Relaxed structures from a DFT study of SiH3(NiPr2) adsorbed on hydroxylated monoclinic ZrO2(-111), with 4.5 bridging OH per nm²

They can include metastable forms and reference structures, such as a clean host or a free molecule. Learned potentials proposed many of the starting structures, and made any amorphous part.

A slab (C6H29NO78SiZr36), relaxed in r2SCAN+rVV10 with the first 45 atoms held:
151
Lattice="11.9703 0 0 -4.9808 11.1149 0 0 0 31" pbc="T T F"
H 0.136 2.003 5.001
H 6.455 5.707 5.001
H 0.808 9.414 5
H 7.439 2.711 5.131
H 1.79 6.416 5.131
H -3.862 10.115 5.135
O -0.314 2.757 5.399
O 6.005 6.461 5.4
O 0.357 10.167 5.4
O 7.946 3.331 5.665
O 2.297 7.037 5.664
O -3.355 10.739 5.665
O 10.665 0.424 6.316
O 5.014 4.129 6.315
O -0.636 7.834 6.316
O 4.149 0.677 6.63
O 8.146 0.699 6.563
Zr 9.684 2.355 6.648
O -1.501 4.382 6.631
O 2.496 4.404 6.561
Zr 4.033 6.059 6.648
O -3.155 8.109 6.562
O 4.819 8.087 6.63
Zr -1.617 9.764 6.647
Zr 3.741 2.632 7.046
Zr -1.91 6.337 7.046
Zr 4.411 10.042 7.046
Zr 6.226 0.108 7.101
Zr 0.575 3.813 7.1
Zr 6.894 7.518 7.101
O 1.75 2.014 7.175
O 8.07 5.719 7.178
O 2.42 9.424 7.178
Zr 0.501 0.4 7.405
Zr 6.821 4.106 7.405
Zr 1.17 7.811 7.405
O 5.89 2.14 7.743
O 0.24 5.845 7.743
O 6.559 9.55 7.743
O -0.659 2.231 8.026
O 5.661 5.936 8.027
O 0.011 9.641 8.027
O 8.57 3.07 8.241
O 2.919 6.775 8.241
O -2.731 10.48 8.24
O 3.8 3.026 8.973
O -1.859 6.709 8.99
O 4.473 10.423 8.994
O 6.687 0.186 9.309
O 1.022 3.906 9.309
O 7.355 7.597 9.328
O 0.238 0.312 9.544
O 6.567 4.023 9.548
O 0.913 7.732 9.544
Zr 5.562 2.029 9.836
Zr -0.094 5.739 9.842
Zr 6.227 9.443 9.86
O 4.245 0.463 10.001
O -1.403 4.167 10.048
O 4.918 7.877 10.018
Zr -0.278 2.337 10.166
Zr 6.042 6.038 10.18
Zr 0.388 9.752 10.166
Zr -2.679 10.966 10.248
Zr 8.619 3.545 10.29
Zr 2.97 7.271 10.257
O 9.75 1.725 10.436
O 4.092 5.441 10.418
O -1.562 9.132 10.414
Zr 8.435 0.158 10.585
Zr 2.772 3.876 10.558
Zr -2.88 7.563 10.59
O 1.782 1.881 10.849
O 8.106 5.557 10.919
O 2.454 9.298 10.893
O 7.296 1.981 11.081
O 1.647 5.713 11.098
O -3.996 9.404 11.112
O 4.514 2.884 11.407
O -1.111 6.599 11.44
O 5.228 10.303 11.474
O -0.224 2.788 12.209
O 6.094 6.539 12.2
O 0.449 10.245 12.184
O 3.332 7.368 12.389
O -2.315 11.072 12.38
O 9.003 3.612 12.49
O 8.177 0.086 12.698
O 2.445 3.769 12.652
O -3.216 7.456 12.693
Zr 1.546 1.773 12.998
Zr 2.178 9.204 13.029
Zr 7.832 5.456 13.062
O 6.532 3.888 13.189
O 0.249 0.177 13.255
Zr 7.651 2.051 13.341
Zr 4.544 3.276 13.344
Zr 2.134 5.811 13.31
O 0.934 7.613 13.277
Zr -3.548 9.499 13.303
Zr -1.074 6.998 13.372
Zr 5.265 10.667 13.439
O 5.725 1.493 13.726
Zr -1.218 3.661 13.796
O 0.176 5.24 13.791
O 4.167 5.241 13.78
Zr 4.966 7.253 13.779
O -1.476 8.941 13.781
O 6.484 8.917 13.817
Zr -0.696 10.97 13.778
O 3.296 1.771 14.121
O 3.989 9.165 14.103
O 9.814 1.581 14.199
O -2.335 5.49 14.152
O 0.544 2.635 14.643
O 1.065 10.041 14.739
O 6.686 6.279 14.759
H 8.195 3.121 14.865
O 2.996 6.856 15.027
O -2.65 10.56 15.013
H 7.779 1.093 15.163
H 1.611 10.69 15.21
H 1.896 0.211 15.402
H 7.19 6.798 15.393
H 2.544 7.606 15.431
H 11.531 0.504 15.628
H 0.729 2.684 15.583
Si 9.043 1.916 15.799
O 10.261 3.273 15.927
H 9.847 4.014 16.382
H 5.794 9.245 16.365
H 7.52 9.636 16.507
C 11.206 0.249 16.646
N 9.777 0.576 16.707
H 8.18 2.475 16.892
H 2.781 9.909 16.885
C 6.522 9.875 16.88
H 7.039 0.36 17.32
H 1.188 0.903 17.376
H -0.09 2.142 17.5
C 0.127 1.077 17.589
C 2.732 10.682 17.655
C 9.107 0.117 17.943
H 6.507 9.623 17.941
H 4.711 10.386 18.31
H -0.034 0.785 18.629
H 2.301 10.245 18.559
H 8.302 1.906 18.906
C 9.046 1.134 19.095
H 10.007 1.623 19.251
H 8.774 0.622 20.021

A slab (C6H29NO78SiZr36), relaxed in r2SCAN+rVV10 with the first 45 atoms held:
151
Lattice="11.9703 0 0 -4.9808 11.1149 0 0 0 31" pbc="T T F"
H 0.136 2.003 5.001
H 6.455 5.707 5.001
H 0.808 9.414 5
H 7.439 2.711 5.131
H 1.79 6.416 5.131
H -3.862 10.115 5.135
O -0.314 2.757 5.399
O 6.005 6.461 5.4
O 0.357 10.167 5.4
O 7.946 3.331 5.665
O 2.297 7.037 5.664
O -3.355 10.739 5.665
O 10.665 0.424 6.316
O 5.014 4.129 6.315
O -0.636 7.834 6.316
O 4.149 0.677 6.63
O 8.146 0.699 6.563
Zr 9.684 2.355 6.648
O -1.501 4.382 6.631
O 2.496 4.404 6.561
Zr 4.033 6.059 6.648
O -3.155 8.109 6.562
O 4.819 8.087 6.63
Zr -1.617 9.764 6.647
Zr 3.741 2.632 7.046
Zr -1.91 6.337 7.046
Zr 4.411 10.042 7.046
Zr 6.226 0.108 7.101
Zr 0.575 3.813 7.1
Zr 6.894 7.518 7.101
O 1.75 2.014 7.175
O 8.07 5.719 7.178
O 2.42 9.424 7.178
Zr 0.501 0.4 7.405
Zr 6.821 4.106 7.405
Zr 1.17 7.811 7.405
O 5.89 2.14 7.743
O 0.24 5.845 7.743
O 6.559 9.55 7.743
O -0.659 2.231 8.026
O 5.661 5.936 8.027
O 0.011 9.641 8.027
O 8.57 3.07 8.241
O 2.919 6.775 8.241
O -2.731 10.48 8.24
O 3.801 3.024 8.972
O -1.861 6.708 8.991
O 4.472 10.422 8.998
O 6.689 0.187 9.313
O 1.02 3.903 9.307
O 7.354 7.601 9.33
O 0.237 0.31 9.544
O 6.567 4.023 9.548
O 0.913 7.732 9.544
Zr 5.564 2.026 9.833
Zr -0.096 5.74 9.842
Zr 6.222 9.447 9.871
O 4.244 0.463 10.003
O 4.915 7.879 10.021
O -1.403 4.167 10.054
Zr -0.279 2.334 10.161
Zr 6.042 6.041 10.176
Zr 0.388 9.753 10.164
Zr -2.681 10.96 10.25
Zr 8.617 3.547 10.289
Zr 2.969 7.267 10.256
O 9.745 1.729 10.429
O 4.093 5.439 10.417
O -1.564 9.131 10.409
Zr 8.441 0.158 10.594
Zr 2.77 3.874 10.554
Zr -2.882 7.565 10.594
O 1.782 1.877 10.848
O 8.104 5.56 10.916
O 2.456 9.294 10.894
O 7.294 1.985 11.089
O 1.644 5.708 11.094
O -4 9.403 11.124
O 4.518 2.885 11.4
O -1.11 6.601 11.443
O 5.238 10.322 11.491
O -0.232 2.765 12.206
O 6.104 6.554 12.194
O 0.442 10.241 12.179
O 3.328 7.346 12.384
O -2.329 11.064 12.383
O 8.988 3.621 12.488
O 2.446 3.764 12.646
O 8.165 0.087 12.704
O -3.216 7.45 12.699
Zr 1.542 1.762 12.994
Zr 2.17 9.198 13.019
Zr 7.839 5.466 13.061
O 6.532 3.889 13.222
O 0.249 0.173 13.331
Zr 7.651 2.054 13.337
Zr 4.542 3.266 13.334
Zr 2.14 5.803 13.311
O 0.936 7.607 13.289
Zr -3.554 9.49 13.331
Zr -1.071 6.992 13.377
Zr 5.255 10.669 13.477
O 5.727 1.49 13.734
Zr -1.214 3.658 13.786
O 0.186 5.234 13.796
O 4.172 5.222 13.798
Zr 4.97 7.255 13.766
O -1.47 8.934 13.774
O 6.472 8.9 13.815
Zr -0.702 10.963 13.778
O 3.293 1.769 14.117
O -2.322 5.472 14.141
O 3.978 9.154 14.059
O 9.793 1.607 14.16
O 0.564 2.648 14.64
O 1.069 10.053 14.741
O 6.679 6.284 14.763
H 8.172 3.105 14.895
O 3.006 6.84 15.028
O -2.614 10.555 15.015
H 7.78 1.066 15.205
H 1.61 10.745 15.154
H 1.917 0.198 15.405
H 6.472 5.584 15.391
H 2.561 7.586 15.447
H 0.874 2.902 15.511
Si 9.056 1.887 15.787
O 10.286 3.232 15.908
H -0.252 0.969 15.994
H 6.744 9.595 16.18
H 9.884 3.955 16.4
H 2.939 9.428 16.387
N 9.803 0.435 16.556
H 4.579 8.869 16.709
C 11.254 0.501 16.868
H 8.284 2.486 16.927
C 3.722 9.381 17.146
C 6.904 10.234 17.051
H -3.991 10.328 17.204
H 7.048 0.518 17.443
C 4.084 10.789 17.611
H 6.499 9.721 17.926
H -0.801 2.37 17.99
H 3.352 8.786 17.986
C -0.384 1.37 18.09
C 7.814 0.329 18.198
H 0.701 1.458 18.206
H 4.768 10.678 18.457
H 8.033 1.271 18.696
H 2.406 10.757 18.932
H 11.204 0.925 19.011

A slab (C6H29NO78SiZr36), relaxed in r2SCAN+rVV10 with the first 45 atoms held:
151
Lattice="11.9703 0 0 -4.9808 11.1149 0 0 0 31" pbc="T T F"
H 0.136 2.003 5.001
H 6.455 5.707 5.001
H 0.808 9.414 5
H 7.439 2.711 5.131
H 1.79 6.416 5.131
H -3.862 10.115 5.135
O -0.314 2.757 5.399
O 6.005 6.461 5.4
O 0.357 10.167 5.4
O 7.946 3.331 5.665
O 2.297 7.037 5.664
O -3.355 10.739 5.665
O 10.665 0.424 6.316
O 5.014 4.129 6.315
O -0.636 7.834 6.316
O 4.149 0.677 6.63
O 8.146 0.699 6.563
Zr 9.684 2.355 6.648
O -1.501 4.382 6.631
O 2.496 4.404 6.561
Zr 4.033 6.059 6.648
O -3.155 8.109 6.562
O 4.819 8.087 6.63
Zr -1.617 9.764 6.647
Zr 3.741 2.632 7.046
Zr -1.91 6.337 7.046
Zr 4.411 10.042 7.046
Zr 6.226 0.108 7.101
Zr 0.575 3.813 7.1
Zr 6.894 7.518 7.101
O 1.75 2.014 7.175
O 8.07 5.719 7.178
O 2.42 9.424 7.178
Zr 0.501 0.4 7.405
Zr 6.821 4.106 7.405
Zr 1.17 7.811 7.405
O 5.89 2.14 7.743
O 0.24 5.845 7.743
O 6.559 9.55 7.743
O -0.659 2.231 8.026
O 5.661 5.936 8.027
O 0.011 9.641 8.027
O 8.57 3.07 8.241
O 2.919 6.775 8.241
O -2.731 10.48 8.24
O 3.802 3.025 8.972
O -1.861 6.71 8.991
O 4.473 10.422 8.999
O 6.69 0.188 9.313
O 1.021 3.903 9.306
O 7.354 7.601 9.331
O 0.238 0.311 9.544
O 6.567 4.022 9.548
O 0.913 7.732 9.544
Zr 5.564 2.026 9.835
Zr -0.096 5.74 9.84
Zr 6.222 9.448 9.871
O 4.244 0.463 9.998
O -1.403 4.167 10.049
O 4.916 7.878 10.021
Zr -0.278 2.335 10.161
Zr 6.042 6.04 10.178
Zr 0.388 9.754 10.163
Zr -2.679 10.963 10.248
Zr 8.619 3.547 10.288
Zr 2.969 7.268 10.255
O 9.747 1.728 10.431
O 4.093 5.438 10.415
O -1.564 9.132 10.412
Zr 8.444 0.156 10.595
Zr 2.771 3.874 10.554
Zr -2.883 7.565 10.593
O 1.783 1.878 10.846
O 8.105 5.56 10.915
O 2.456 9.296 10.891
O 7.298 1.983 11.086
O 1.643 5.708 11.092
O -3.999 9.406 11.123
O 4.513 2.879 11.404
O -1.113 6.597 11.442
O 5.241 10.316 11.497
O -0.228 2.773 12.204
O 6.097 6.549 12.198
O 0.445 10.247 12.179
O 3.325 7.351 12.38
O -2.321 11.07 12.38
O 8.999 3.622 12.487
O 2.444 3.767 12.647
O 8.168 0.085 12.705
O -3.217 7.455 12.699
Zr 1.546 1.769 12.991
Zr 2.174 9.197 13.015
Zr 7.834 5.458 13.06
O 6.533 3.888 13.177
O 0.251 0.18 13.315
Zr 7.652 2.053 13.33
Zr 4.548 3.275 13.338
Zr 2.137 5.808 13.302
O 0.932 7.61 13.279
Zr -3.548 9.5 13.321
Zr -1.073 6.996 13.373
Zr 5.262 10.673 13.486
O 5.731 1.495 13.737
Zr -1.214 3.663 13.785
O 0.18 5.238 13.796
O 4.172 5.235 13.773
Zr 4.969 7.247 13.775
O -1.471 8.939 13.777
Zr -0.697 10.97 13.777
O 6.492 8.914 13.87
O 3.989 9.144 14.049
O 3.297 1.775 14.117
O 9.799 1.609 14.155
O -2.333 5.486 14.153
O 0.564 2.646 14.641
O 1.074 10.051 14.738
O 6.684 6.265 14.759
H 8.168 3.099 14.888
O 2.995 6.837 15.021
O -2.617 10.561 15.012
H 7.788 1.057 15.195
H 1.616 10.742 15.153
H 1.914 0.204 15.4
H 7.19 6.79 15.385
H 2.546 7.578 15.445
H 0.905 2.945 15.486
Si 9.055 1.888 15.779
O 10.279 3.239 15.902
H -0.243 1.014 16.026
H 6.801 9.647 16.2
H 9.863 3.96 16.386
H 2.975 9.403 16.359
N 9.812 0.432 16.543
H 4.618 8.866 16.694
C 11.254 0.532 16.888
H 8.285 2.478 16.922
C 3.751 9.366 17.124
C 6.931 10.279 17.08
H -3.969 10.397 17.256
H 7.046 0.487 17.404
C 4.09 10.778 17.591
H 6.52 9.754 17.945
H -0.874 2.391 18.018
H 3.383 8.765 17.961
C -0.429 1.403 18.119
C 7.806 0.303 18.167
H 0.65 1.524 18.252
H 4.766 10.676 18.445
H 8.009 1.246 18.669
H 2.398 10.723 18.894
H 11.158 0.943 19.033

A slab (C6H29NO78SiZr36), relaxed in r2SCAN+rVV10 with the first 45 atoms held:
151
Lattice="11.9703 0 0 -4.9808 11.1149 0 0 0 31" pbc="T T F"
H 0.136 2.003 5.001
H 6.455 5.707 5.001
H 0.808 9.414 5
H 7.439 2.711 5.131
H 1.79 6.416 5.131
H -3.862 10.115 5.135
O -0.314 2.757 5.399
O 6.005 6.461 5.4
O 0.357 10.167 5.4
O 7.946 3.331 5.665
O 2.297 7.037 5.664
O -3.355 10.739 5.665
O 10.665 0.424 6.316
O 5.014 4.129 6.315
O -0.636 7.834 6.316
O 4.149 0.677 6.63
O 8.146 0.699 6.563
Zr 9.684 2.355 6.648
O -1.501 4.382 6.631
O 2.496 4.404 6.561
Zr 4.033 6.059 6.648
O -3.155 8.109 6.562
O 4.819 8.087 6.63
Zr -1.617 9.764 6.647
Zr 3.741 2.632 7.046
Zr -1.91 6.337 7.046
Zr 4.411 10.042 7.046
Zr 6.226 0.108 7.101
Zr 0.575 3.813 7.1
Zr 6.894 7.518 7.101
O 1.75 2.014 7.175
O 8.07 5.719 7.178
O 2.42 9.424 7.178
Zr 0.501 0.4 7.405
Zr 6.821 4.106 7.405
Zr 1.17 7.811 7.405
O 5.89 2.14 7.743
O 0.24 5.845 7.743
O 6.559 9.55 7.743
O -0.659 2.231 8.026
O 5.661 5.936 8.027
O 0.011 9.641 8.027
O 8.57 3.07 8.241
O 2.919 6.775 8.241
O -2.731 10.48 8.24
O 3.798 3.012 8.988
O -1.852 6.721 8.986
O 4.466 10.425 8.989
O 6.688 0.196 9.321
O 1.036 3.899 9.315
O 7.353 7.607 9.318
O 0.242 0.316 9.545
O 6.561 4.019 9.546
O 0.912 7.726 9.546
Zr 5.564 2.03 9.845
Zr -0.088 5.735 9.843
Zr 6.228 9.444 9.848
O 4.247 0.464 10.009
O -1.405 4.17 10.006
O 4.915 7.873 10.013
Zr -0.283 2.341 10.168
Zr 6.036 6.046 10.17
Zr 0.388 9.752 10.17
Zr 8.619 3.558 10.261
Zr 2.969 7.26 10.263
Zr -2.68 10.967 10.261
O 9.743 1.728 10.421
O 4.091 5.428 10.419
O -1.557 9.137 10.422
Zr 8.431 0.159 10.593
Zr 2.774 3.862 10.584
Zr -2.877 7.571 10.581
O 1.779 1.874 10.884
O 8.095 5.584 10.879
O 2.447 9.284 10.888
O 7.305 1.994 11.117
O 1.65 5.696 11.11
O -3.997 9.408 11.109
O 4.54 2.879 11.441
O -1.112 6.584 11.438
O 5.21 10.292 11.445
O -0.216 2.849 12.19
O 6.092 6.537 12.199
O 0.443 10.251 12.197
O 8.996 3.673 12.391
O 3.345 7.353 12.395
O -2.303 11.072 12.397
O 8.098 0.05 12.701
O 2.449 3.754 12.691
O -3.203 7.462 12.685
Zr 1.528 1.781 13.023
Zr 7.849 5.487 13.019
Zr 2.197 9.187 13.021
O 0.937 7.588 13.249
O 0.268 0.181 13.251
Zr 7.766 2.088 13.33
O 6.59 3.881 13.253
Zr 2.115 5.787 13.325
Zr -3.537 9.497 13.324
Zr 4.602 3.259 13.379
Zr -1.05 6.972 13.375
Zr 5.271 10.675 13.397
O 9.846 1.541 13.768
Zr -1.346 3.555 13.776
O 4.189 5.217 13.811
Zr 4.971 7.24 13.791
O -1.462 8.928 13.805
Zr -0.678 10.95 13.788
O 5.842 1.493 13.872
O 0.193 5.201 13.869
O 6.517 8.898 13.854
O 3.324 1.763 14.12
O -2.324 5.479 14.116
O 3.993 9.155 14.099
O 0.388 2.563 14.765
O 6.721 6.256 14.76
O 1.063 9.967 14.768
O 8.662 3.159 15.025
O 2.978 6.838 15.033
O -2.667 10.549 15.037
H 0.899 3.195 15.282
H 7.223 6.878 15.297
H 1.598 10.604 15.257
H 1.856 0.192 15.418
H 8.213 3.915 15.422
H 2.528 7.604 15.41
H 8.175 0.467 15.833
H 5.551 10.874 15.762
H 5.958 8.616 16.341
Si 9.407 0.228 16.632
H 4.62 7.563 16.863
H 9.847 1.526 17.205
C 5.495 8.122 17.202
H 1.831 8.593 17.19
H 6.217 7.412 17.615
N 4.077 10.088 17.738
H 2.179 10.877 17.916
H 6.833 10.438 17.958
C 2.027 8.782 18.246
C 5.099 9.163 18.249
C 2.774 10.102 18.419
H 2.601 7.944 18.648
H 1.068 8.811 18.768
C 6.328 9.906 18.771
H 4.651 8.629 19.092
H 7.052 9.21 19.2
H 6.048 10.634 19.533
C 2.882 10.508 19.889
H 8.371 0.353 19.988
H 1.89 10.594 20.336
H 3.439 9.767 20.467
